Relaxed surfaces of Zr7N8 (P-1)

Miller indices refer to the conventional cell with roughly a = 5.6 Å, b = 5.6 Å, c = 6.5 Å, alpha = 90.0°, beta = 106.9°, gamma = 99.7°. A slab's termination, or an adsorbate's site, needn't be the most stable one. Unless it was free, the lattice is the bulk crystal's, which may come from another functional.

A (1-12) slab with H added as an adsorbate (1 H, 32 N and 28 Zr atoms), relaxed in RPBE with the first 30 atoms held:
61
Lattice="7.2486 0 0 -1.435 11.6438 0 0 0 22.1041" pbc="T T F"
N 1.413 10.194 6.178
N 2.906 5.876 6.343
N -0.011 7.281 6.348
N 4.175 1.386 6.427
N 1.64 3.009 6.363
Zr 3.747 3.539 6.443
N 5.766 4.56 6.362
Zr 0.685 5.037 6.435
Zr 5.033 6.587 6.394
N 4.312 8.772 6.36
N 5.807 11.478 6.441
Zr 2.074 0.704 6.478
Zr 2.144 8.096 6.513
Zr -0.704 9.47 6.539
Zr 3.62 10.989 6.513
N 5.045 6.578 8.481
N 2.131 0.805 8.572
Zr 1.334 2.932 8.584
N 3.63 3.619 8.574
N 0.722 5.121 8.574
N 2.154 7.951 8.61
N -0.803 9.428 8.632
N 3.664 10.954 8.609
Zr 0.025 0.056 8.714
Zr 4.335 1.448 8.675
Zr 5.823 4.356 8.69
Zr 2.917 5.795 8.706
Zr -0.02 7.291 8.724
Zr 4.258 8.749 8.725
N 6.484 2.185 8.751
Zr 2.105 0.765 10.922
N 1.439 2.925 10.867
Zr 3.585 3.662 10.939
Zr 0.644 5.045 10.89
Zr 2.241 7.998 10.872
Zr -0.73 9.466 10.868
Zr 3.585 10.972 10.894
Zr 6.605 2.176 10.997
N 5.776 4.314 11.013
N 2.82 5.799 10.991
N 0.054 7.334 10.968
N 4.341 8.803 10.981
N 5.777 11.627 11.01
N 4.314 1.501 11.056
N 1.462 10.182 11.124
Zr 5.786 4.548 13.103
Zr 2.822 5.78 13.089
Zr -0.034 7.32 13.06
Zr 4.341 8.647 13.076
Zr -1.414 11.569 13.148
Zr 4.145 1.55 13.183
N 3.735 3.7 13.177
N 0.662 5.25 13.173
Zr 1.492 10.148 13.202
N 2.188 0.586 13.268
N 2.174 7.971 13.252
N -0.732 9.475 13.264
N 3.6 10.901 13.267
N 6.356 2.145 13.366
N 5.068 6.56 13.42
H -0.031 2.453 13.846

A (-212) slab (40 N and 35 Zr atoms), relaxed in r2SCAN:
75
Lattice="7.2006 0 0 -1.4004 11.5404 0 0 0 24.3611" pbc="T T F"
N 3.658 10.789 7.419
N 2.144 0.738 7.637
N 6.464 2.154 7.622
Zr 5.646 4.4 7.606
N 0.548 4.982 7.634
N -0.655 9.383 7.607
Zr 1.454 2.96 7.703
N 3.631 3.414 7.68
N 5.246 6.55 7.689
Zr 0.138 7.17 7.718
N 2.183 8.104 7.729
Zr 4.307 8.621 7.73
Zr 5.757 11.502 7.744
Zr 4.358 1.377 7.79
Zr 1.511 10.147 7.771
N 5.74 4.32 9.68
N 0.064 0.036 9.84
N 1.433 2.896 9.815
N 4.37 8.569 9.841
N 4.297 1.527 9.898
Zr 6.435 2.177 9.936
Zr 3.577 3.708 9.932
Zr 0.754 5.073 9.917
N 0.026 7.233 9.863
Zr 2.248 7.911 9.927
Zr -0.774 9.368 9.88
N 1.38 10.085 9.872
Zr 2.211 0.73 9.95
N 2.902 5.805 10.03
Zr 5.041 6.416 9.965
Zr 1.331 2.924 12.08
N -0.692 9.367 12.116
N 2.145 0.734 12.177
Zr 4.349 1.456 12.161
N 6.472 2.089 12.191
N 3.507 3.582 12.163
N 0.81 5.095 12.198
N 5.047 6.588 12.17
Zr -0.031 7.221 12.201
N 2.173 7.943 12.184
Zr 4.338 8.76 12.177
Zr 1.459 10.108 12.181
N 3.609 10.849 12.245
Zr 5.78 11.457 12.185
Zr 2.987 5.753 12.282
N 1.415 2.871 14.331
Zr 2.069 0.765 14.434
Zr 6.478 2.26 14.396
Zr 3.564 3.604 14.444
Zr 0.741 4.969 14.429
Zr 5.083 6.499 14.426
Zr 2.107 7.947 14.411
N 7.148 0.107 14.52
N 4.292 1.444 14.498
N 2.885 5.78 14.547
N 0.021 7.15 14.463
N 4.253 8.641 14.521
N 1.537 10.132 14.49
Zr 3.691 10.849 14.481
N 5.778 4.357 14.681
Zr 0.01 0.055 16.631
N 2.134 0.572 16.632
Zr 4.18 1.507 16.643
Zr -0.04 7.3 16.571
Zr 4.361 8.715 16.617
Zr 1.406 10.07 16.59
N 6.272 2.127 16.672
N 3.769 3.695 16.727
N 0.686 5.262 16.681
Zr 2.863 5.717 16.658
N 5.055 6.523 16.739
N 2.174 7.939 16.725
Zr 5.872 4.277 16.756
N 3.572 10.834 16.754
N -0.741 9.428 16.942

A (120) slab (40 N and 35 Zr atoms), relaxed in r2SCAN:
75
Lattice="6.4624 0 0 3.2084 12.8907 0 0 0 24.319" pbc="T T F"
N 1.636 1.601 7.429
N 4.821 1.588 7.614
N 1.584 4.786 7.6
N 4.862 4.783 7.603
Zr 6.45 6.53 7.597
N 4.703 11.372 7.631
Zr 6.464 3.204 7.746
Zr 3.216 6.351 7.727
N 4.726 7.875 7.665
N 8.169 7.87 7.658
Zr 3.217 9.7 7.662
N 8.198 11.355 7.678
Zr 6.423 12.82 7.717
Zr 0.034 0.069 7.773
Zr 3.182 3.101 7.766
N 6.456 6.434 9.669
N 6.387 3.256 9.833
N 3.225 9.621 9.801
Zr 4.878 11.217 9.819
N 6.502 12.771 9.832
Zr 4.821 1.565 9.916
N 3.277 3.247 9.856
N 3.202 6.416 9.859
Zr 8.027 8.027 9.915
Zr 4.879 8.07 9.92
Zr 8.03 11.149 9.869
N 9.615 12.797 9.876
Zr 1.588 4.769 9.953
Zr 4.854 4.894 9.997
N 6.441 9.623 10.006
Zr 3.19 3.062 12.125
Zr 6.478 3.195 12.054
N 4.769 8.08 12.141
N 4.83 11.256 12.091
N 8.032 11.258 12.128
Zr 6.386 12.811 12.148
N 1.604 1.544 12.228
N 4.864 1.542 12.191
N 1.665 4.719 12.178
N 4.784 4.71 12.164
Zr 3.217 6.4 12.16
N 8.112 8.09 12.155
Zr 3.244 9.737 12.194
Zr 3.257 12.879 12.171
Zr 6.419 9.604 12.265
N 6.455 3.177 14.313
Zr 8.042 7.905 14.322
N 3.281 0.002 14.443
Zr 4.866 1.651 14.45
Zr 1.555 4.729 14.399
Zr 4.87 4.772 14.404
Zr 4.845 8.03 14.366
Zr 8.075 11.234 14.403
N 6.394 0.028 14.487
Zr 1.556 1.582 14.5
N 3.209 3.178 14.518
N 3.232 6.384 14.46
N 6.51 9.543 14.486
N 3.156 9.552 14.463
N 6.441 6.365 14.65
Zr 6.4 12.731 16.546
N 4.698 1.445 16.641
Zr 3.218 6.448 16.592
Zr 6.433 9.596 16.573
Zr 3.252 9.698 16.553
Zr 3.219 12.87 16.602
N 1.731 1.428 16.688
Zr 3.217 3.099 16.657
N 1.708 4.924 16.654
N 4.727 4.929 16.661
Zr 6.446 6.269 16.722
N 4.85 8.013 16.719
N 8.034 8.016 16.716
N 8.075 11.211 16.705
N 4.797 11.199 16.89

A (1-12) slab (40 N and 35 Zr atoms), relaxed in r2SCAN:
75
Lattice="7.1988 0 0 -1.4262 11.5638 0 0 0 24.3448" pbc="T T F"
N 1.404 10.126 7.44
N 1.645 2.988 7.634
N 2.874 5.841 7.63
Zr 4.995 6.543 7.644
N -0.007 7.232 7.622
N 4.287 8.704 7.63
Zr 2.066 0.708 7.711
N 4.139 1.38 7.653
Zr 3.727 3.499 7.694
N 5.73 4.532 7.65
Zr 0.686 5.017 7.698
Zr 3.573 10.905 7.742
N 5.773 11.396 7.719
Zr 2.117 8.038 7.771
Zr -0.696 9.391 7.791
N 5.002 6.535 9.723
N 2.107 0.817 9.808
Zr 1.324 2.93 9.834
N 3.593 3.606 9.846
N 0.708 5.093 9.845
N 3.657 10.873 9.826
Zr 0.026 0.076 9.914
Zr 4.313 1.44 9.891
N 2.146 7.861 9.859
N -0.826 9.363 9.886
N 6.461 2.164 10.012
Zr 5.771 4.324 9.955
Zr 2.904 5.755 9.978
Zr -0.03 7.223 9.98
Zr 4.224 8.694 9.965
N 1.433 2.898 12.07
Zr -0.74 9.398 12.135
Zr 3.51 10.898 12.064
Zr 2.13 0.732 12.172
N 4.292 1.49 12.194
Zr 3.575 3.63 12.21
N 5.734 4.244 12.181
Zr 0.614 5.048 12.154
N 2.78 5.741 12.155
N 0.054 7.286 12.19
Zr 2.22 7.98 12.191
N 4.299 8.784 12.164
N 5.741 11.537 12.151
Zr 6.523 2.129 12.28
N 1.401 10.13 12.275
N 3.572 10.863 14.333
Zr 4.235 1.388 14.431
Zr 5.809 4.333 14.38
Zr 2.864 5.804 14.365
Zr -0.07 7.272 14.366
Zr 4.262 8.704 14.389
Zr 7.147 0.023 14.453
N 2.154 0.647 14.537
N 6.376 2.154 14.519
N 3.661 3.664 14.459
N 0.688 5.166 14.486
N 2.126 7.934 14.5
N -0.758 9.421 14.499
Zr 1.51 10.097 14.511
N 5.031 6.492 14.621
Zr 2.194 0.755 16.634
N 4.261 1.631 16.626
Zr 6.46 2.123 16.603
Zr 3.531 3.636 16.554
Zr 0.718 4.99 16.574
Zr 2.148 8.01 16.647
N 0.121 0.084 16.692
N 5.746 4.324 16.715
N 2.841 5.795 16.723
Zr 5.038 6.484 16.701
N -0.039 7.186 16.715
N 4.304 8.495 16.694
Zr -0.893 9.528 16.651
N 1.189 10.039 16.711
N 1.431 2.902 16.904

A (1-11) slab (32 N and 28 Zr atoms), relaxed in r2SCAN:
60
Lattice="7.1988 0 0 2.1589 8.2734 0 0 0 27.2978" pbc="T T F"
N 4.114 1.739 7.613
Zr 2.213 0.993 7.825
N 7.232 0.484 7.99
N 4.995 7.381 8.125
Zr 7.283 8.234 8.178
N 7.894 6.145 8.665
Zr 2.865 6.779 8.691
Zr 5.734 5.522 9.041
N 3.58 4.749 9.106
Zr 1.373 4.156 9.311
Zr 4.279 2.706 9.454
N 6.466 3.415 9.507
N 2.109 2.049 9.685
Zr 7.239 1.357 10.004
N 5.144 0.59 10.174
N 2.774 7.415 10.674
Zr 7.815 6.783 10.949
N 5.723 5.977 11.084
N 1.402 4.631 11.315
Zr 3.564 5.372 11.38
N 4.271 3.296 11.814
Zr 6.466 3.952 11.778
Zr 2.15 2.574 12.126
N 7.166 1.872 12.237
Zr 4.932 1.228 12.345
N 2.847 0.534 12.758
Zr 2.844 8.068 12.8
N 7.884 7.503 13.05
Zr 5.805 6.718 13.21
N 3.641 6.041 13.449
N 6.364 4.566 13.849
Zr 4.199 3.889 14.088
N 2.121 3.104 14.248
N 4.998 1.8 14.539
Zr 7.161 2.539 14.498
Zr 2.914 1.105 14.953
N 0.679 0.462 15.061
Zr 7.854 8.033 15.171
Zr 3.539 6.655 15.52
N 5.733 7.311 15.484
Zr 6.44 5.234 15.918
N 8.603 5.976 15.983
N 4.281 4.629 16.214
Zr 2.189 3.823 16.348
N 7.231 3.192 16.624
N 2.702 1.743 17.124
Zr 0.607 0.976 17.294
N 5.737 0.284 17.613
N 3.539 7.191 17.791
Zr 5.725 7.901 17.844
Zr 8.631 6.45 17.987
N 6.424 5.857 18.191
Zr 4.27 5.084 18.257
Zr 7.139 3.828 18.606
N 2.111 4.461 18.632
Zr 2.721 2.373 19.12
N 5.01 3.226 19.173
N 0.614 1.849 19.308
Zr 5.633 1.34 19.473
N 3.732 0.595 19.685
